Relaxed structures: Y2Au2Pb

Films of Y2Au2Pb with (100) faces were cut to different thicknesses. Each has the bulk's composition, and bare surfaces. The in-plane lattice was held at the bulk's, and all atoms relaxed.

Y2Au2Pb (P42/mnm), relaxed in PBEsol:
{"group": "P4_2/mnm", "cell": {"a": 7.947, "c": 7.339}, "sites": [["Au", "8j", 0.1255, 0.8745, 0.2844], ["Pb", "4d", 0, 0.5, 0.25], ["Y", "4f", 0.1547, 0.1547, 0], ["Y", "4g", 0.1857, 0.1857, 0.5]]}

The (100) surface of Y2Au2Pb (P42/mnm), 4.0 Å film, relaxed in r2SCAN:
10
Lattice="8.0188 0 0 0 7.4361 0 0 0 15.9512" pbc="T T F"
Au 7.467 1.859 6.48
Au 7.467 5.577 6.48
Y 1.613 0 7.437
Y 1.613 3.718 7.437
Pb 4.009 1.859 7.976
Pb 4.009 5.577 7.976
Y 6.405 0 8.514
Y 6.405 3.718 8.514
Au 0.552 1.859 9.471
Au 0.552 5.577 9.471

The (100) surface of Y2Au2Pb (P42/mnm), 4.0 Å film, relaxed in PBEsol:
10
Lattice="7.9471 0 0 0 7.3379 0 0 0 15.9512" pbc="T T F"
Au 7.232 1.834 6.59
Au 7.232 5.503 6.59
Y 1.556 0 7.275
Y 1.556 3.669 7.275
Pb 3.974 1.835 7.976
Pb 3.974 5.503 7.976
Y 6.391 0 8.676
Y 6.391 3.669 8.676
Au 0.715 1.834 9.361
Au 0.715 5.503 9.361

The (100) surface of Y2Au2Pb (P42/mnm), 7.9 Å film, relaxed in r2SCAN:
20
Lattice="8.0188 0 0 0 7.4361 0 0 0 19.9159" pbc="T T F"
Au 7.107 1.833 6.839
Au 7.107 5.603 6.839
Y 1.476 3.718 6.918
Y 1.481 0 7.047
Pb 4.083 1.856 7.636
Pb 4.083 5.58 7.636
Au 0.881 1.979 9.145
Au 0.881 5.457 9.145
Y 6.576 0 9.165
Y 6.419 3.718 9.165
Y 2.409 0 10.751
Au 4.891 1.739 10.771
Y 2.567 3.718 10.751
Au 4.891 5.697 10.771
Pb 0.074 1.862 12.28
Pb 0.074 5.574 12.28
Y 5.49 3.718 12.869
Y 5.486 0 12.998
Au 3.097 1.885 13.077
Au 3.097 5.551 13.077

The (100) surface of Y2Au2Pb (P42/mnm), 7.9 Å film, relaxed in PBEsol:
20
Lattice="7.9471 0 0 0 7.3379 0 0 0 19.9159" pbc="T T F"
Y 1.423 3.669 6.847
Au 7.003 1.804 6.91
Au 7.003 5.534 6.91
Y 1.44 0 7.065
Pb 4.023 1.825 7.729
Pb 4.023 5.513 7.729
Au 0.91 2.031 9.125
Au 0.91 5.307 9.125
Y 6.632 0 9.221
Y 6.369 3.669 9.218
Y 2.395 0 10.698
Y 2.659 3.669 10.695
Au 4.883 1.638 10.791
Au 4.883 5.7 10.791
Pb 0.049 1.844 12.187
Pb 0.049 5.494 12.187
Y 5.413 3.669 12.851
Au 3.03 1.865 13.006
Au 3.03 5.473 13.006
Y 5.397 0 13.068

The (100) surface of Y2Au2Pb (P42/mnm), 11.9 Å film, relaxed in r2SCAN:
30
Lattice="8.0188 0 0 0 7.4361 0 0 0 23.8807" pbc="T T F"
Au 7.181 1.756 6.806
Y 1.547 3.718 6.774
Au 7.181 5.68 6.806
Y 1.581 0 6.995
Pb 4.175 1.852 7.65
Pb 4.175 5.584 7.65
Au 1.007 2.067 9.033
Au 1.007 5.37 9.033
Y 6.705 0 9.188
Y 6.486 3.718 9.162
Y 2.581 0 10.56
Y 2.721 3.718 10.71
Au 4.997 1.731 10.876
Au 4.997 5.705 10.876
Pb 0 1.853 11.94
Pb 0 5.583 11.94
Au 3.022 1.731 13.005
Au 3.022 5.705 13.005
Y 5.298 3.718 13.17
Y 5.438 0 13.321
Y 1.313 0 14.693
Y 1.533 3.718 14.719
Au 7.012 2.067 14.848
Au 7.012 5.37 14.848
Pb 3.843 1.852 16.231
Pb 3.843 5.584 16.231
Y 6.438 0 16.886
Au 0.838 1.756 17.075
Y 6.472 3.718 17.107
Au 0.838 5.68 17.075

The (100) surface of Y2Au2Pb (P42/mnm), 11.9 Å film, relaxed in PBEsol:
30
Lattice="7.9471 0 0 0 7.3379 0 0 0 23.8807" pbc="T T F"
Y 1.454 3.669 6.748
Au 7.057 1.715 6.901
Au 7.057 5.623 6.901
Y 1.533 0 7.035
Pb 4.096 1.846 7.738
Pb 4.096 5.492 7.738
Au 1 2.085 9.044
Au 1 5.252 9.044
Y 6.418 3.669 9.218
Y 6.709 0 9.254
Y 2.534 0 10.538
Y 2.724 3.669 10.73
Au 4.952 1.661 10.891
Au 4.952 5.677 10.891
Pb 0 1.858 11.94
Pb 0 5.48 11.94
Au 2.995 1.661 12.989
Au 2.995 5.677 12.989
Y 5.223 3.669 13.15
Y 5.413 0 13.342
Y 1.238 0 14.626
Y 1.53 3.669 14.663
Au 6.947 2.085 14.837
Au 6.947 5.252 14.837
Pb 3.851 1.846 16.143
Pb 3.851 5.492 16.143
Y 6.414 0 16.845
Au 0.89 1.715 16.98
Au 0.89 5.623 16.98
Y 6.493 3.669 17.133

The (100) surface of Y2Au2Pb (P42/mnm), 15.9 Å film, relaxed in r2SCAN:
40
Lattice="8.0188 0 0 0 7.4361 0 0 0 27.8455" pbc="T T F"
Au 7.126 1.834 6.809
Y 1.529 3.718 6.762
Au 7.126 5.602 6.809
Y 1.502 0 6.952
Pb 4.125 1.841 7.619
Pb 4.125 5.595 7.619
Au 0.952 2.057 9.012
Au 0.952 5.38 9.012
Y 6.641 0 9.161
Y 6.43 3.718 9.176
Y 2.544 0 10.495
Y 2.71 3.718 10.642
Au 4.965 1.715 10.862
Au 4.965 5.721 10.862
Pb 7.956 1.862 11.931
Pb 7.956 5.574 11.931
Au 2.965 1.698 12.919
Au 2.965 5.738 12.919
Y 5.267 3.718 13.168
Y 5.406 0 13.327
Y 1.396 3.718 14.519
Y 1.258 0 14.677
Au 6.974 2.02 14.926
Au 6.974 5.416 14.926
Pb 3.947 1.856 15.914
Pb 3.947 5.58 15.914
Au 0.955 2.003 16.984
Au 0.955 5.433 16.984
Y 6.719 0 17.203
Y 6.554 3.718 17.35
Y 2.421 0 18.669
Y 2.632 3.718 18.685
Au 4.962 1.661 18.833
Au 4.962 5.775 18.833
Pb 0.115 1.877 20.227
Pb 0.115 5.559 20.227
Y 5.511 3.718 20.893
Au 3.117 1.884 21.036
Au 3.117 5.552 21.036
Y 5.538 0 21.084

The (100) surface of Y2Au2Pb (P42/mnm), 15.9 Å film, relaxed in PBEsol:
40
Lattice="7.9471 0 0 0 7.3379 0 0 0 27.8455" pbc="T T F"
Y 1.445 3.669 6.74
Au 7.011 1.787 6.925
Au 7.011 5.551 6.925
Y 1.46 0 7.017
Pb 4.055 1.832 7.734
Pb 4.055 5.506 7.734
Au 0.964 2.091 9.038
Au 0.964 5.247 9.038
Y 6.372 3.669 9.25
Y 6.675 0 9.256
Y 2.502 0 10.49
Y 2.713 3.669 10.707
Au 4.929 1.642 10.895
Au 4.929 5.696 10.895
Pb 7.906 1.855 11.947
Pb 7.906 5.483 11.947
Au 2.954 1.605 12.935
Au 2.954 5.733 12.935
Y 5.198 3.669 13.154
Y 5.415 0 13.364
Y 1.441 3.669 14.481
Y 1.224 0 14.692
Au 6.928 2.064 14.91
Au 6.928 5.274 14.91
Pb 3.932 1.814 15.899
Pb 3.932 5.524 15.899
Au 0.955 2.027 16.951
Au 0.955 5.311 16.951
Y 6.686 0 17.139
Y 6.476 3.669 17.356
Y 2.398 0 18.596
Y 2.702 3.669 18.59
Au 4.938 1.578 18.807
Au 4.938 5.76 18.807
Pb 0.081 1.837 20.112
Pb 0.081 5.501 20.112
Y 5.434 3.669 20.829
Au 3.037 1.882 20.921
Au 3.037 5.456 20.921
Y 5.419 0 21.105
